Relaxed point defects in LaCuOI2 (P21/m)

Each is one defect in a periodic cell, named by the atoms that it adds and removes. Nearby atoms may have rearranged, and its site needn't be the most stable one. Unless it was free, the lattice is the bulk crystal's, which may come from another functional.

One Cu vacancy (Cu15I32La16O16), relaxed in r2SCAN:
79
Lattice="8.3358 -8.3149 -0.0971 8.3358 8.3149 -0.0971 16.6773 0 15.9335" pbc="T T T"
O 15.623 1.039 -0.183
O 7.286 -3.118 -0.086
O 9.371 -1.039 -0.111
O 7.287 1.039 -0.085
O 11.455 1.039 -0.134
O 9.371 3.117 -0.111
O 7.286 5.196 -0.086
O 3.118 1.039 -0.037
La 13.552 -3.119 1.026
La 13.553 1.039 1.026
La 9.385 -7.276 1.078
La 5.216 -3.117 1.124
La 9.384 -3.118 1.075
La 5.216 1.039 1.127
La 9.383 1.039 1.076
La 9.384 5.197 1.075
I 15.654 -1.043 2.901
I 15.654 3.121 2.901
I 11.49 -5.194 2.954
I 7.324 -1.041 3.002
I 11.49 -1.039 2.956
I 7.324 3.12 3.002
I 11.49 3.118 2.956
I 11.49 7.273 2.954
I 17.889 -3.129 6.239
I 17.782 1.039 6.167
I 21.935 1.039 6.237
I 17.889 5.208 6.239
I 13.719 -3.115 6.302
I 9.484 1.039 6.318
I 13.651 1.039 6.281
I 13.719 5.194 6.302
Cu 17.449 -5.216 7.805
Cu 17.571 -0.987 7.806
Cu 21.621 -1.027 7.761
Cu 17.571 3.065 7.806
Cu 21.621 3.106 7.761
Cu 17.449 7.295 7.805
Cu 15.756 -7.276 7.875
Cu 15.934 -3.103 7.946
Cu 20.086 -3.096 7.943
Cu 13.297 -1.037 7.864
Cu 15.918 1.039 7.93
Cu 13.297 3.116 7.864
Cu 15.934 5.182 7.946
Cu 11.75 -3.141 8.04
Cu 11.663 1.039 7.965
I 19.665 -1.011 9.435
I 23.84 -1.045 9.425
I 19.665 3.09 9.435
I 15.504 -5.191 9.522
I 19.649 -5.207 9.466
I 15.5 -1.033 9.493
I 15.5 3.111 9.493
I 11.313 -1.029 9.563
I 26.011 -3.116 12.737
I 26.015 1.039 12.734
I 21.845 -7.276 12.78
I 17.675 -3.12 12.834
I 21.845 -3.12 12.782
I 17.675 1.039 12.831
I 21.848 1.039 12.783
I 21.845 5.199 12.782
La 28.118 -1.04 14.612
La 28.118 3.119 14.612
La 23.951 -5.196 14.661
La 19.782 -1.039 14.707
La 23.95 -1.039 14.661
La 19.782 3.117 14.707
La 23.95 3.118 14.661
La 23.951 7.275 14.661
O 26.049 -5.197 15.822
O 28.132 -3.118 15.798
O 30.215 -1.039 15.772
O 30.215 3.118 15.772
O 28.132 5.197 15.798
O 26.049 7.276 15.822
O 21.88 -1.039 15.87
O 21.88 3.118 15.87
